Relaxed structures from a DFT study of Ti(NEtMe)4 adsorbed on α-cristobalite SiO2(101) with 4.9 single silanols per nm²

They can include metastable forms and reference structures, such as a clean host or a free molecule. Learned potentials proposed many of the starting structures, and made any amorphous part.

A slab (C12H48N4O64Si32Ti), relaxed in r2SCAN+rVV10 with the first 40 atoms held:
161
Lattice="12.8567 0 0 -2.0524 12.6918 0 0 0 32" pbc="T T F"
H 7.08 2.814 5
H 3.353 5.987 5
H -0.375 9.16 5
H 8.755 12.333 5
H 1.73 0.184 5.474
H 10.859 3.357 5.474
H 7.132 6.53 5.474
H 3.405 9.703 5.474
O 5.86 1.102 6.332
O 2.133 4.275 6.332
O 11.262 7.448 6.332
O 7.535 10.621 6.332
Si 6.589 2.542 6.355
Si 2.862 5.715 6.355
Si -0.866 8.888 6.355
Si 8.264 12.061 6.355
Si 2.254 0.294 6.843
O 9.267 0.518 6.773
Si 11.383 3.467 6.843
O 5.539 3.691 6.773
Si 7.656 6.64 6.843
O 1.812 6.864 6.773
Si 3.929 9.813 6.843
O 10.941 10.037 6.773
O 0 2.816 6.898
O 9.129 5.989 6.898
O 5.402 9.162 6.898
O 1.675 12.335 6.898
Si 5.232 0.017 7.345
O 2.383 1.84 7.29
Si 1.505 3.19 7.345
O 11.512 5.013 7.29
Si 10.634 6.363 7.345
O 7.785 8.186 7.29
Si 6.907 9.536 7.345
O 4.058 11.358 7.29
O 7.806 2.577 7.414
O 4.078 5.75 7.414
O 0.351 8.923 7.414
O 9.48 12.096 7.414
Si 1.648 8.066 7.846
Si 9.103 1.718 7.857
O 10.409 2.671 7.866
Si 5.376 4.895 7.854
O 6.683 5.844 7.864
O 2.954 9.017 7.864
Si 10.78 11.236 7.854
O -0.775 12.194 7.863
O 5.265 0.661 8.822
O 1.506 3.813 8.836
O 10.68 6.991 8.825
O 6.969 10.161 8.827
O 1.418 7.497 9.337
O 8.891 1.164 9.363
O 5.163 4.36 9.365
O 10.598 10.656 9.351
O 5.506 8.487 10.225
O 1.74 11.681 10.209
Si 4.593 0.398 10.258
O 0.067 2.176 10.307
Si 0.861 3.588 10.298
O 9.222 5.332 10.256
Si 10.019 6.746 10.269
Si 6.302 9.896 10.266
O 3.588 1.608 10.61
O 8.999 7.958 10.575
O 5.273 11.108 10.557
O -0.136 4.806 10.654
Si 9.364 1.341 10.904
Si 5.652 4.546 10.897
Si 1.944 7.703 10.851
Si 11.064 10.865 10.889
O 3.41 7.059 11.012
O 10.837 0.721 11.111
O 7.127 3.928 11.087
O -0.313 10.263 11.14
O 2.083 9.269 11.234
O 9.463 2.896 11.332
Si 1.236 10.638 11.35
O -1.688 12.431 11.264
O 5.75 0.376 11.389
Si 12.374 1.109 11.402
O 2.044 3.589 11.404
Si 8.67 4.299 11.383
O 5.755 6.096 11.357
O 11.168 6.76 11.402
Si 4.927 7.49 11.368
O 7.442 9.907 11.413
Si 5.022 12.199 11.722
O 8.326 0.524 11.849
Si 3.361 2.726 11.761
Si -0.344 5.945 11.797
O 0.918 6.952 11.844
Si 8.772 9.039 11.761
O 10.023 10.073 11.84
O 4.624 3.735 11.852
O 5.06 8.303 12.765
O 1.484 11.33 12.812
O 12.495 1.722 12.899
O 8.937 4.94 12.856
H 8.818 5.895 12.958
O 8.59 8.173 13.111
H 4.896 10.454 13.114
H 2.41 11.324 13.094
O 4.693 11.403 13.109
H 3.27 1.055 13.239
H 0.514 1.985 13.204
O 3.073 1.997 13.188
O -0.48 5.311 13.279
H 11.576 4.804 13.449
H 5.2 7.831 13.644
H 3.723 5.427 13.813
H 6.082 5.505 13.807
H 8.16 8.55 13.93
H 2.952 7.01 13.951
H 8.74 10.769 14.278
H 6.974 10.882 14.313
C 3.267 6.13 14.513
H 7.404 6.447 14.486
C 6.432 6.011 14.712
H 2.37 5.657 14.918
C 7.853 10.666 14.919
H 3.181 9.108 15.09
H 3.142 10.867 15.139
N 5.514 7.05 15.156
H 5.613 12.487 15.314
H 9.849 9.03 15.37
H 6.566 5.24 15.485
N 7.774 9.313 15.476
C 4.236 6.499 15.632
C 3.376 9.974 15.726
H 7.928 11.442 15.691
H 6.052 0.04 15.976
C 9.04 8.916 16.105
Ti 6.065 8.622 16.174
N 4.754 9.981 16.166
C 5.031 12.489 16.233
H 4.438 5.614 16.251
H 3.759 7.233 16.296
H 8.992 7.847 16.334
H 2.682 9.942 16.577
H 7.456 0.59 16.885
C 5.128 11.15 16.956
H 7.477 6.492 17.134
H 9.538 10.749 17.168
H 6.162 11.007 17.303
C 9.388 9.688 17.372
H 10.313 9.303 17.805
H 4.505 11.19 17.865
N 6.359 8.04 17.968
C 7.156 6.834 18.125
H 8.59 9.586 18.111
H 5.503 5.446 18.308
H 8.079 7.074 18.678
H 7.068 4.789 18.812
C 6.438 5.68 18.82
H 5.477 9.592 19.063
C 5.957 8.628 19.225
H 5.247 7.997 19.773
H 6.209 5.915 19.86
H 6.826 8.788 19.882

A slab (C12H48N4O64Si32Ti), relaxed in r2SCAN+rVV10 with the first 40 atoms held:
161
Lattice="12.8567 0 0 -2.0524 12.6918 0 0 0 32" pbc="T T F"
H 7.08 2.814 5
H 3.353 5.987 5
H -0.375 9.16 5
H 8.755 12.333 5
H 1.73 0.184 5.474
H 10.859 3.357 5.474
H 7.132 6.53 5.474
H 3.405 9.703 5.474
O 5.86 1.102 6.332
O 2.133 4.275 6.332
O 11.262 7.448 6.332
O 7.535 10.621 6.332
Si 6.589 2.542 6.355
Si 2.862 5.715 6.355
Si -0.866 8.888 6.355
Si 8.264 12.061 6.355
Si 2.254 0.294 6.843
O 9.267 0.518 6.773
Si 11.383 3.467 6.843
O 5.539 3.691 6.773
Si 7.656 6.64 6.843
O 1.812 6.864 6.773
Si 3.929 9.813 6.843
O 10.941 10.037 6.773
O 0 2.816 6.898
O 9.129 5.989 6.898
O 5.402 9.162 6.898
O 1.675 12.335 6.898
Si 5.232 0.017 7.345
O 2.383 1.84 7.29
Si 1.505 3.19 7.345
O 11.512 5.013 7.29
Si 10.634 6.363 7.345
O 7.785 8.186 7.29
Si 6.907 9.536 7.345
O 4.058 11.358 7.29
O 7.806 2.577 7.414
O 4.078 5.75 7.414
O 0.351 8.923 7.414
O 9.48 12.096 7.414
Si 1.648 8.066 7.849
Si 9.102 1.715 7.856
O 10.405 2.672 7.864
Si 5.377 4.894 7.858
O 6.683 5.844 7.865
O 2.954 9.014 7.866
Si 10.784 11.239 7.853
O -0.776 12.201 7.862
O 5.266 0.691 8.798
O 1.542 3.838 8.822
O 10.615 6.969 8.845
O 6.939 10.18 8.819
O 8.898 1.126 9.348
O 1.408 7.498 9.342
O 5.178 4.369 9.378
O 10.649 10.669 9.362
Si 4.617 0.419 10.24
O 0.006 2.197 10.173
Si 0.836 3.588 10.242
O 5.504 8.506 10.238
O 1.794 11.681 10.209
Si 9.979 6.771 10.315
Si 6.264 9.945 10.262
O 9.181 5.359 10.371
O 3.56 1.609 10.55
O -0.156 4.811 10.582
O 5.222 11.128 10.577
O 8.995 8.003 10.661
Si 9.333 1.312 10.896
Si 5.617 4.553 10.928
Si 1.923 7.696 10.863
Si -1.745 10.921 10.897
O 3.397 7.066 11.022
O 10.833 0.746 11.14
O 7.077 3.921 11.185
O -0.271 10.355 11.222
O -1.664 12.501 11.236
O 5.781 0.474 11.341
Si 12.373 1.16 11.322
O 9.432 2.881 11.278
O 2.064 9.254 11.257
O 1.969 3.541 11.4
Si 8.629 4.273 11.444
O 5.728 6.103 11.382
O 11.17 6.786 11.412
Si 4.914 7.501 11.367
O 7.434 9.974 11.38
Si 1.303 10.673 11.388
Si 3.316 2.7 11.715
O 4.552 3.736 11.845
Si -0.371 5.914 11.751
O 0.9 6.91 11.843
Si 8.775 9.162 11.782
O 10.045 10.161 11.843
Si 4.965 12.184 11.806
O 8.331 0.492 11.857
O -0.243 1.881 12.776
O 5.095 8.204 12.825
O 1.665 11.371 12.82
H 4.873 9.148 12.91
O 8.793 4.836 12.962
H 2.632 11.357 13.025
H 3.236 0.956 13.092
H 0.679 1.878 13.07
O 3.026 1.901 13.117
O 4.567 11.456 13.149
H -0.457 4.208 13.18
O -0.666 5.15 13.161
H 9.668 5.15 13.22
O 8.606 8.545 13.274
H 7.769 8.097 13.436
H 5.832 1.836 13.543
H 8.241 12.186 13.474
H 7.553 1.879 13.877
H 10.029 1.886 14.015
C 6.57 1.874 14.351
H 4.506 12.529 14.387
H 6.573 3.997 14.544
C 8.33 11.996 14.55
H 7.972 10.987 14.749
H 9.392 12.029 14.816
H 5.767 10.537 14.919
H 4.355 0.568 14.994
N 6.472 0.602 15.126
C 10.027 1.663 15.092
H 4.356 8.518 15.125
H 12.176 1.432 15.181
C 6.364 3.13 15.171
N 9.614 0.278 15.303
H 9.269 2.329 15.533
H 5.337 3.219 15.529
H 11.611 3.053 15.572
C 5.143 0.427 15.738
C 11.392 1.989 15.688
H 3.509 9.949 15.708
C 4.348 9.279 15.905
C 5.668 10.043 15.893
H 7.037 3.165 16.032
H 6.508 9.337 15.985
H 3.013 12.111 16.145
Ti 8.106 0.133 16.399
H 4.985 1.145 16.541
H 11.426 1.736 16.75
H 4.178 8.778 16.859
N 5.776 11.048 16.952
H 9.789 2.484 17.743
N 8.065 1.307 17.892
H 5.668 2.641 18.061
C 8.887 2.406 18.345
H 8.364 3.369 18.286
C 5.727 10.501 18.291
H 6.362 0.193 18.354
H 6.392 9.631 18.371
H 4.72 10.172 18.576
C 6.937 1.028 18.775
C 5.999 2.21 19.006
H 6.058 11.242 19.018
H 9.192 2.26 19.391
H 5.12 1.883 19.564
H 6.484 2.997 19.583
H 7.31 0.674 19.75

A slab (C12H48N4O64Si32Ti), relaxed in r2SCAN+rVV10 with the first 40 atoms held:
161
Lattice="12.8567 0 0 -2.0524 12.6918 0 0 0 32" pbc="T T F"
H 7.08 2.814 5
H 3.353 5.987 5
H -0.375 9.16 5
H 8.755 12.333 5
H 1.73 0.184 5.474
H 10.859 3.357 5.474
H 7.132 6.53 5.474
H 3.405 9.703 5.474
O 5.86 1.102 6.332
O 2.133 4.275 6.332
O 11.262 7.448 6.332
O 7.535 10.621 6.332
Si 6.589 2.542 6.355
Si 2.862 5.715 6.355
Si -0.866 8.888 6.355
Si 8.264 12.061 6.355
Si 2.254 0.294 6.843
O 9.267 0.518 6.773
Si 11.383 3.467 6.843
O 5.539 3.691 6.773
Si 7.656 6.64 6.843
O 1.812 6.864 6.773
Si 3.929 9.813 6.843
O 10.941 10.037 6.773
O 0 2.816 6.898
O 9.129 5.989 6.898
O 5.402 9.162 6.898
O 1.675 12.335 6.898
Si 5.232 0.017 7.345
O 2.383 1.84 7.29
Si 1.505 3.19 7.345
O 11.512 5.013 7.29
Si 10.634 6.363 7.345
O 7.785 8.186 7.29
Si 6.907 9.536 7.345
O 4.058 11.358 7.29
O 7.806 2.577 7.414
O 4.078 5.75 7.414
O 0.351 8.923 7.414
O 9.48 12.096 7.414
Si 1.644 8.065 7.848
Si 9.104 1.718 7.858
O 10.408 2.672 7.865
Si 5.377 4.894 7.855
O 6.682 5.844 7.864
O 2.953 9.013 7.866
Si 10.782 11.239 7.852
O -0.774 12.196 7.863
O 5.262 0.661 8.822
O 1.538 3.828 8.825
O 10.662 6.991 8.828
O 6.954 10.151 8.836
O 1.377 7.5 9.335
O 8.909 1.158 9.364
O 5.177 4.34 9.361
O 10.61 10.673 9.354
O 0.073 2.148 10.215
O 5.502 8.475 10.238
O 1.797 11.631 10.209
Si 4.605 0.373 10.261
Si 0.864 3.562 10.26
O 9.231 5.313 10.257
Si 10.006 6.738 10.274
Si 6.301 9.881 10.285
O 3.563 1.555 10.617
O -0.158 4.759 10.607
O 8.986 7.942 10.608
O 5.28 11.094 10.604
Si 1.916 7.66 10.85
Si 9.376 1.341 10.907
Si 5.64 4.532 10.901
O 3.385 7.015 10.947
Si 11.084 10.883 10.89
O 10.859 0.749 11.136
O 7.12 3.935 11.128
O -0.298 10.279 11.142
O 9.473 2.901 11.321
O 5.723 6.081 11.349
O 2.053 9.214 11.281
O -1.664 12.447 11.279
O 5.769 0.395 11.382
Si 12.405 1.129 11.367
O 2.022 3.56 11.392
Si 8.664 4.296 11.392
O 11.172 6.755 11.395
Si 4.885 7.473 11.358
O 7.449 9.883 11.425
Si 1.26 10.618 11.363
Si 3.341 2.693 11.748
Si 5.027 12.207 11.75
O 4.611 3.689 11.83
Si -0.375 5.881 11.756
O 0.906 6.866 11.837
Si 8.8 9.056 11.776
O 10.032 10.103 11.829
O 8.344 0.522 11.851
O -0.231 1.846 12.819
O 4.965 8.252 12.763
O 1.51 11.333 12.81
O 8.838 5.004 12.854
H 2.426 11.307 13.125
H 0.669 1.793 13.169
O 3.007 1.985 13.179
H 9.742 5.048 13.195
O -0.696 5.153 13.178
H 8.482 7.399 13.228
O 8.711 8.335 13.222
O 4.648 11.465 13.151
H 3.332 1.085 13.303
H -0.435 4.228 13.26
H 3.708 5.532 13.339
H 4.939 10.548 13.263
H 4.779 7.737 13.634
H 6.198 5.967 13.891
H 0.233 8.998 13.875
H 2.548 6.586 14.154
C 3.421 5.951 14.312
H 2.612 9.031 14.45
H 0.594 7.502 14.75
H 6.704 8.769 14.716
H 6.672 10.517 14.667
C 0.54 8.589 14.838
H 5.15 3.949 14.902
H 3.114 5.112 14.947
C 5.796 6.024 14.914
N 4.508 6.732 14.895
C 1.883 9.177 15.265
C 6.624 9.654 15.35
H 1.775 10.268 15.382
H 6.774 4.212 15.528
C 5.763 4.622 15.504
H 6.507 6.637 15.484
H -0.24 8.831 15.561
H 8.748 9.712 15.704
H 4.96 11.71 15.796
N 5.333 9.644 16.027
Ti 4.253 8.098 16.302
C 7.826 9.705 16.288
H 5.369 4.633 16.522
N 2.43 8.596 16.484
C 4.958 10.936 16.575
H 7.842 8.829 16.941
H 7.813 10.598 16.916
H 3.956 10.886 17.007
H 5.643 11.259 17.37
H 3.251 5.98 17.646
H 0.67 8.218 17.604
C 1.607 8.787 17.654
H 1.338 9.847 17.783
N 4.741 7.417 18.007
H 7.402 6.787 18.244
C 3.987 6.245 18.413
H 2.148 8.466 18.544
H 4.619 5.362 18.573
H 6.051 8.864 18.684
C 5.692 7.881 18.997
C 6.883 6.945 19.192
H 3.435 6.432 19.346
H 6.574 5.972 19.575
H 7.591 7.371 19.905
H 5.179 8.017 19.963

A slab (C12H48N4O64Si32Ti), relaxed in r2SCAN+rVV10 with the first 40 atoms held:
161
Lattice="12.8567 0 0 -2.0524 12.6918 0 0 0 32" pbc="T T F"
H 7.08 2.814 5
H 3.353 5.987 5
H -0.375 9.16 5
H 8.755 12.333 5
H 1.73 0.184 5.474
H 10.859 3.357 5.474
H 7.132 6.53 5.474
H 3.405 9.703 5.474
O 5.86 1.102 6.332
O 2.133 4.275 6.332
O 11.262 7.448 6.332
O 7.535 10.621 6.332
Si 6.589 2.542 6.355
Si 2.862 5.715 6.355
Si -0.866 8.888 6.355
Si 8.264 12.061 6.355
Si 2.254 0.294 6.843
O 9.267 0.518 6.773
Si 11.383 3.467 6.843
O 5.539 3.691 6.773
Si 7.656 6.64 6.843
O 1.812 6.864 6.773
Si 3.929 9.813 6.843
O 10.941 10.037 6.773
O 0 2.816 6.898
O 9.129 5.989 6.898
O 5.402 9.162 6.898
O 1.675 12.335 6.898
Si 5.232 0.017 7.345
O 2.383 1.84 7.29
Si 1.505 3.19 7.345
O 11.512 5.013 7.29
Si 10.634 6.363 7.345
O 7.785 8.186 7.29
Si 6.907 9.536 7.345
O 4.058 11.358 7.29
O 7.806 2.577 7.414
O 4.078 5.75 7.414
O 0.351 8.923 7.414
O 9.48 12.096 7.414
Si 10.775 11.237 7.85
Si 9.108 1.719 7.852
O 10.407 2.678 7.863
Si 5.378 4.893 7.855
O 6.68 5.847 7.863
Si 1.651 8.065 7.851
O 2.952 9.021 7.864
O -0.774 12.188 7.866
O 5.229 0.628 8.844
O 1.542 3.833 8.82
O 10.657 7.013 8.82
O 6.935 10.183 8.819
O 1.466 7.48 9.347
O 10.534 10.662 9.338
O 8.938 1.145 9.353
O 5.193 4.336 9.362
O 0.1 2.153 10.232
O 9.182 5.351 10.211
O 5.439 8.542 10.216
Si 4.582 0.436 10.313
Si 0.874 3.577 10.259
Si 9.974 6.764 10.254
Si 6.245 9.949 10.25
O 1.723 11.724 10.35
O 3.604 1.677 10.64
O -0.167 4.778 10.568
O 8.958 7.968 10.598
O 5.245 11.171 10.573
Si 9.407 1.369 10.889
Si 5.656 4.566 10.898
Si 1.919 7.704 10.885
Si 11.037 10.85 10.864
O -0.361 10.191 11.031
O 10.882 0.776 11.162
O 9.509 2.941 11.249
O 7.127 3.951 11.158
O 3.395 7.107 11.16
O 5.786 6.136 11.263
O 2.026 9.269 11.255
O -1.671 12.411 11.251
O 5.761 0.435 11.427
Si 12.441 1.117 11.375
O 2.018 3.618 11.395
Si 8.68 4.317 11.36
O 11.129 6.758 11.388
Si 4.941 7.508 11.367
O 7.398 9.95 11.385
Si 1.15 10.622 11.396
Si -0.399 5.895 11.716
Si 8.719 9.091 11.743
O 8.35 0.595 11.833
Si 3.353 2.782 11.809
O 0.859 6.905 11.817
O 9.989 10.086 11.834
Si 5.042 12.267 11.754
O 4.602 3.817 11.866
O -0.144 1.803 12.834
O 8.934 5.01 12.818
O 5.181 8.22 12.817
O 1.166 11.179 12.912
H 0.773 1.743 13.143
H 9.849 4.981 13.134
O -0.729 5.135 13.126
O 3.04 2.027 13.186
H -0.429 4.219 13.192
H 6.083 8.167 13.164
O 8.366 8.372 13.161
H 4.961 10.566 13.205
O 4.813 11.518 13.174
H 8.731 7.496 13.324
H 1.952 11.617 13.251
H 2.267 5.621 13.536
H 6.698 3.952 13.807
H 2.744 8.063 13.902
H 3.93 5.922 14.032
H 3.356 2.142 14.136
H 5.636 2.614 14.221
C 2.893 5.96 14.374
H 7.113 6.07 14.366
H 5.023 0.199 14.544
C 6.345 3.333 14.636
C 2.519 7.394 14.733
H 7.213 2.774 15.02
H 1.456 7.493 14.957
H 0.705 4.585 15.226
H 1.946 0.558 15.296
H 5.833 6.878 15.287
C 6.787 6.352 15.369
H 1.715 11.938 15.374
H 1.335 2.19 15.544
N 2.763 5.026 15.479
C 2.608 12.547 15.516
H 3.092 7.731 15.601
N 5.729 4.125 15.685
H 7.526 7.041 15.785
C 2.048 1.455 15.919
N 3.4 1.996 15.878
H 3.384 11.912 15.946
C 1.418 4.887 16.004
Ti 3.959 3.843 16.322
C 6.632 5.116 16.252
C 4.38 1.049 16.42
H 7.619 4.658 16.419
H 1.046 5.817 16.451
H 5.326 1.581 16.58
H 1.393 4.127 16.795
H 1.752 1.185 16.943
H 6.248 5.419 17.231
H 4.049 0.693 17.408
N 3.95 4.218 18.204
H 2.675 5.854 18.205
H 5.538 2.863 18.442
C 3.166 5.2 18.929
C 4.87 3.481 19.048
H 1.425 3.965 19.303
H 3.843 5.84 19.518
H 5.502 4.167 19.632
H 4.365 2.813 19.758
C 2.117 4.599 19.862
H 1.541 5.388 20.35
H 2.574 3.991 20.644

A slab (C12H48N4O64Si32Ti), relaxed in r2SCAN+rVV10 with the first 40 atoms held:
161
Lattice="12.8567 0 0 -2.0524 12.6918 0 0 0 32" pbc="T T F"
H 7.08 2.814 5
H 3.353 5.987 5
H -0.375 9.16 5
H 8.755 12.333 5
H 1.73 0.184 5.474
H 10.859 3.357 5.474
H 7.132 6.53 5.474
H 3.405 9.703 5.474
O 5.86 1.102 6.332
O 2.133 4.275 6.332
O 11.262 7.448 6.332
O 7.535 10.621 6.332
Si 6.589 2.542 6.355
Si 2.862 5.715 6.355
Si -0.866 8.888 6.355
Si 8.264 12.061 6.355
Si 2.254 0.294 6.843
O 9.267 0.518 6.773
Si 11.383 3.467 6.843
O 5.539 3.691 6.773
Si 7.656 6.64 6.843
O 1.812 6.864 6.773
Si 3.929 9.813 6.843
O 10.941 10.037 6.773
O 0 2.816 6.898
O 9.129 5.989 6.898
O 5.402 9.162 6.898
O 1.675 12.335 6.898
Si 5.232 0.017 7.345
O 2.383 1.84 7.29
Si 1.505 3.19 7.345
O 11.512 5.013 7.29
Si 10.634 6.363 7.345
O 7.785 8.186 7.29
Si 6.907 9.536 7.345
O 4.058 11.358 7.29
O 7.806 2.577 7.414
O 4.078 5.75 7.414
O 0.351 8.923 7.414
O 9.48 12.096 7.414
Si 9.105 1.719 7.851
O 10.406 2.676 7.865
Si 5.375 4.89 7.86
O 6.681 5.843 7.866
Si 1.65 8.072 7.864
O 2.964 9.009 7.861
Si 10.776 11.236 7.85
O -0.779 12.192 7.864
O 5.311 0.669 8.808
O 1.522 3.809 8.837
O 10.669 6.993 8.826
O 6.924 10.16 8.834
O 10.53 10.656 9.335
O 8.924 1.143 9.354
O 5.165 4.344 9.371
O 1.441 7.585 9.394
O 1.777 11.62 10.082
Si 4.572 0.354 10.206
O 9.161 5.331 10.203
Si 9.969 6.739 10.247
O 5.504 8.449 10.248
O 0.003 2.182 10.254
Si 0.855 3.563 10.281
Si 6.262 9.884 10.271
O 3.548 1.575 10.475
O -0.112 4.812 10.623
O 8.952 7.952 10.564
O 5.217 11.066 10.624
Si 9.358 1.356 10.898
Si 5.58 4.498 10.929
Si 1.868 7.826 10.945
Si 11.053 10.858 10.856
O -0.33 10.264 11.024
O 10.823 0.77 11.213
O 7.081 3.953 11.175
O 3.335 7.186 11.185
O -1.723 12.427 11.234
O 9.436 2.925 11.28
O 5.729 0.398 11.352
Si 12.386 1.12 11.392
O 2.003 3.499 11.419
Si 8.632 4.321 11.36
O 5.635 6.052 11.386
O 11.099 6.732 11.402
Si 4.892 7.483 11.406
O 1.991 9.36 11.418
O 7.418 9.921 11.406
Si 1.179 10.794 11.386
Si 3.315 2.585 11.718
Si 8.753 9.061 11.728
Si 4.983 12.234 11.716
O 8.3 0.543 11.821
O 4.571 3.619 11.843
Si -0.395 5.931 11.757
O 10.014 10.063 11.826
O 0.818 6.989 11.864
O 1.33 11.715 12.652
O 8.887 5.041 12.81
O 5.127 8.248 12.842
H 3.152 0.697 12.904
O -0.187 1.772 12.863
O 3.034 1.689 13.04
H 9.808 5.027 13.112
O 8.447 8.29 13.136
H 4.822 10.51 13.115
H 0.736 1.704 13.151
O -0.729 5.192 13.176
H 8.699 7.359 13.178
H 6.033 8.228 13.18
O 4.743 11.476 13.168
H 6.858 2.308 13.349
H -0.368 4.307 13.299
H 9.803 1.176 14.015
H 5.411 1.519 13.966
H 9.077 2.788 13.995
H 2.304 11.399 14
C 6.364 1.965 14.265
H 7.02 11.789 14.281
H 7.541 10.118 14.442
H -0.157 11.25 14.38
H 1.693 9.261 14.531
H 3.457 9.303 14.501
C 9.451 1.995 14.642
H 6.135 2.853 14.875
N 7.164 1.015 15.005
C 2.576 9.675 15.023
C 7.153 10.978 14.997
N 2.554 11.154 14.993
H 10.308 2.389 15.192
C 0.048 11.165 15.447
H 5.508 7.917 15.466
H 7.252 8.232 15.49
Ti 4.524 11.987 15.483
H 3.491 0.11 15.592
C 8.375 1.535 15.617
H -0.052 10.12 15.745
N 5.899 10.664 15.67
H 7.928 11.281 15.719
C 1.423 11.725 15.782
H -0.704 11.733 15.997
C 6.342 8.243 16.091
H 2.603 9.317 16.055
H 8.784 0.759 16.276
H 8.103 2.379 16.273
C 6.064 9.627 16.673
H 1.638 11.581 16.839
H 6.466 7.517 16.897
H 6.057 1.782 17.066
H 5.159 9.568 17.278
N 4.012 12.408 17.29
H 6.882 9.904 17.359
H 3.429 10.438 17.769
C 5.916 1.048 17.858
H 4.881 1.168 18.219
C 3.653 11.388 18.257
H 7.911 1.212 18.686
H 2.755 11.679 18.821
C 6.876 1.345 19.008
H 4.45 11.198 18.987
H 6.749 2.376 19.345
H 6.699 0.693 19.864

A slab (C12H48N4O64Si32Ti), relaxed in r2SCAN+rVV10 with the first 40 atoms held:
161
Lattice="12.8567 0 0 -2.0524 12.6918 0 0 0 32" pbc="T T F"
H 7.08 2.814 5
H 3.353 5.987 5
H -0.375 9.16 5
H 8.755 12.333 5
H 1.73 0.184 5.474
H 10.859 3.357 5.474
H 7.132 6.53 5.474
H 3.405 9.703 5.474
O 5.86 1.102 6.332
O 2.133 4.275 6.332
O 11.262 7.448 6.332
O 7.535 10.621 6.332
Si 6.589 2.542 6.355
Si 2.862 5.715 6.355
Si -0.866 8.888 6.355
Si 8.264 12.061 6.355
Si 2.254 0.294 6.843
O 9.267 0.518 6.773
Si 11.383 3.467 6.843
O 5.539 3.691 6.773
Si 7.656 6.64 6.843
O 1.812 6.864 6.773
Si 3.929 9.813 6.843
O 10.941 10.037 6.773
O 0 2.816 6.898
O 9.129 5.989 6.898
O 5.402 9.162 6.898
O 1.675 12.335 6.898
Si 5.232 0.017 7.345
O 2.383 1.84 7.29
Si 1.505 3.19 7.345
O 11.512 5.013 7.29
Si 10.634 6.363 7.345
O 7.785 8.186 7.29
Si 6.907 9.536 7.345
O 4.058 11.358 7.29
O 7.806 2.577 7.414
O 4.078 5.75 7.414
O 0.351 8.923 7.414
O 9.48 12.096 7.414
Si 1.65 8.064 7.849
Si 9.103 1.716 7.86
O 10.407 2.671 7.865
Si 5.378 4.898 7.858
O 6.685 5.844 7.862
O 2.952 9.02 7.864
Si 10.783 11.24 7.852
O -0.775 12.198 7.863
O 5.243 0.704 8.795
O 1.522 3.825 8.828
O 10.696 6.994 8.82
O 6.89 10.113 8.857
O 1.442 7.475 9.336
O 8.903 1.154 9.366
O 5.18 4.394 9.383
O 10.611 10.677 9.356
Si 4.571 0.444 10.229
O 0.015 2.181 10.227
O 9.146 5.362 10.196
Si 9.962 6.764 10.226
O 1.765 11.7 10.194
Si 0.821 3.587 10.254
Si 6.25 9.928 10.334
O 5.42 8.545 10.421
O 8.971 8.005 10.488
O 3.522 1.632 10.559
O -0.196 4.801 10.573
O 5.29 11.191 10.635
Si 9.339 1.372 10.914
Si 5.603 4.6 10.934
Si 1.905 7.695 10.872
Si 11.072 10.902 10.894
O 3.352 7.056 11.147
O 10.815 0.782 11.186
O 7.081 3.99 11.189
O 2.031 9.266 11.223
O -0.303 10.335 11.169
O 5.743 0.509 11.327
O 9.447 2.95 11.264
O -1.715 12.47 11.277
Si 12.366 1.155 11.383
O 1.959 3.588 11.407
Si 8.639 4.34 11.353
O 5.702 6.131 11.435
O 11.078 6.756 11.398
O 7.451 9.928 11.43
Si 1.26 10.675 11.354
Si 4.855 7.533 11.573
Si 3.299 2.733 11.725
Si -0.435 5.915 11.724
Si 8.785 9.061 11.705
O 4.546 3.755 11.83
O 0.811 6.936 11.804
O 10.031 10.088 11.823
Si 4.962 12.297 11.778
O 8.298 0.606 11.888
O -0.242 1.861 12.837
O 8.92 5.06 12.803
O 1.562 11.373 12.795
H 8.875 7.267 13.027
O 4.97 8.154 13.031
O 2.997 1.977 13.14
H 9.84 5.008 13.105
O -0.758 5.17 13.141
O 8.64 8.203 13.083
H 2.506 11.376 13.052
O 4.453 11.627 13.142
H 3.317 1.069 13.223
H 0.67 1.816 13.159
H -0.428 4.269 13.244
H 6.562 6.603 13.732
H 2.79 7.063 13.679
H 6.579 3.931 13.799
H 1.6 8.35 13.849
H 4.954 11.006 13.809
H 4.585 5.527 14.005
H 7.271 11.211 13.951
H 7.415 9.485 14.253
C 2.255 7.67 14.404
H 5.176 3.265 14.63
C 5.961 4.019 14.694
N 6.262 6.542 14.703
C 7.073 10.425 14.692
C 5.321 5.396 14.801
H 7.281 0.435 14.912
H 1.61 7.004 14.996
Ti 5.053 8.447 15.002
N 5.657 10.337 15.039
H 8.083 5.557 15.182
N 3.175 8.389 15.262
H 0.733 9.804 15.308
H 2.075 10.937 15.399
C 7.455 6.372 15.545
H 8.038 7.293 15.537
H 6.581 3.79 15.562
H 7.7 10.63 15.568
C 7.717 0.047 15.832
H 8.801 0.159 15.772
H 4.796 5.485 15.754
C 1.54 10.16 15.948
C 5.257 11.289 16.085
H 4.171 11.236 16.179
C 2.486 9.041 16.369
H 7.146 6.162 16.566
H 7.369 0.663 16.664
H 1.089 10.613 16.834
N 5.416 8.168 16.932
H 1.914 8.284 16.93
H 7.266 9.177 16.945
H 3.241 9.437 17.048
H 5.676 10.971 17.048
H 3.816 6.873 17.208
C 6.602 8.637 17.62
C 4.707 7.195 17.75
H 5.33 6.293 17.9
H 7.183 7.806 18.052
H 6.366 9.313 18.453
C 4.293 7.695 19.136
H 3.721 8.621 19.067
H 3.669 6.945 19.626
H 5.155 7.876 19.779
